Hexagonal Cd3BiNAs2 from first principles

Cd3BiNAs2 was derived from Mg3BiPAs2 (P-6m2; itself a randomly generated crystal) by replacing Mg by Cd, then replacing P by N.

How was it computed?
Structure relaxed by r2SCAN in the program VASP. Relaxed separately: LDA (VASP) and the machine-learned potential PET-OMat-S.

Computing times, on virtual CPUs of a shared server
Method | k-points | One run
r2SCAN (VASP) | 10×10×4 | not given
r2SCAN (GPAW) | 10×10×4 | 4.3 min on 8 CPUs
LDA (VASP) | 10×10×4 | not given
PET-OMat-S | n/a | under 1 s on 1 CPU
One run is the wall time to compute the 7-atom cell from scratch, at fixed geometry with those k-points, plus any analysis of its bands, orbitals and charges, which differs between methods.

A machine-learned potential finds that this structure, once disturbed, distorts and gains at least 77 meV per atom. The density of states is a broadened average over interpolated bands, and can be 20% or more from the value at the Fermi level itself.

Where are the atoms?
The crystal is hexagonal (P-6m2). Its primitive cell in POSCAR format:
Cd3BiNAs2
1.0
4.3991 0 0
-2.1996 3.8098 0
0 0 11.0665
Cd N As Bi
3 1 2 1
Direct
0.6667 0.3333 0.5
0 0 0.2178
0 0 0.7822
0 0 0
0.6667 0.3333 0.274
0.6667 0.3333 0.726
0.6667 0.3333 0

What does the calculation predict?
Formation energy (eV/atom): r2SCAN gives 0.245, LDA gives 0.291, PET-OMat-S gives 0.286
Volume per atom (Å³): r2SCAN gives 26.50, LDA gives 25.24, PET-OMat-S gives 27.29
Density of states at E_F (states/eV per atom): r2SCAN gives 0.16, LDA gives 0.25

It has no band gap in r2SCAN.

What is known of its stability?
At 0 K, PET-OMat-S finds it unstable, with imaginary vibration in a supercell of 28 atoms (down to 218i cm⁻¹). In r2SCAN it is unstable against its elements.